Triclinic Cs2Rb2AgAu3S2Se2 from first principles

Cs2Rb2AgAu3S2Se2 was built from Cs2Cu2SSe (Amm2; itself a constructed crystal) by making a 1 + 1 superlattice of Cs and Rb (100) planes (on the ordered crystal's own axes), then replacing Cu by Ag, then replacing 75% of the Ag by Au in an ordered pattern.

VASP relaxed the cell in HSE06, with PBE PAW potentials (S, Se, Rb_sv, Ag, Cs_sv, Au), a 450 eV cutoff, Gaussian smearing of 0.02 eV, 25% exact exchange screened at 0.2 1/Å, and energies, forces and stresses corrected to twice the k-points along each axis by r2SCAN's change. A copy was also relaxed with r2SCAN (VASP).

Computing times, on virtual CPUs of a shared Intel Xeon server
Method | k-points | One run
HSE06 (VASP) | 2×2×2 | 5.6 min on 8 CPUs
r2SCAN (VASP) | 4×4×4 | 3.7 min on 6 CPUs
r2SCAN0 (VASP) | 2×2×2 | 3.6 min on 12 CPUs
One run is the wall time to compute the 12-atom cell from scratch, at fixed geometry with those k-points, plus any analysis of its bands, orbitals and charges, which differs between methods. Semilocal runs correct the energies, forces and stresses of HSE06 (VASP) for a coarse k-mesh, and a single run's time leaves them out.

The formation energy's elemental references include the S8 molecule. The HSE06 k-mesh is coarse, which can put its gap about 0.05 eV off.

The crystal is triclinic, P1 (No. 1), with a = 7.861 Å, b = 7.869 Å, c = 8.062 Å, α = 104.4°, β = 101.7°, γ = 94.6°. Its sites are S (0.974, 0.508, 0.961), (0.474, 0.011, 0.971); Au (0.795, 0.565, 0.718), (0.301, 0.059, 0.722), (0.050, 0.315, 0.727); Ag (0.551, 0.814, 0.731); Se (0.115, 0.117, 0.466), (0.611, 0.618, 0.459); Rb (0.037, 0.974, 0.007), (0.529, 0.468, 0.007); Cs (0.609, 0.103, 0.418), (0.105, 0.599, 0.416).

Method | Band gap (eV) | Formation energy (eV/atom) | Volume per atom (Å³)
HSE06 | 2.54 | −0.814 | 39.06
r2SCAN | 1.83 | −0.856 | 37.33

In HSE06 the gap is nearly direct in this ordered cell. r2SCAN0 typically makes a semiconductor's gap 0.7 eV too wide. The hybrid r2SCAN0 in the program VASP disagrees on the band gap, giving 3.35 eV.

At 0 K, the machine-learned potential PET-MAD-S 1.6 finds no imaginary vibration at the zone centre. Its HSE06 energy of mixing from CsRbAg2SSe and CsRbAu2SSe in the Amm2 structure is −6 meV/atom.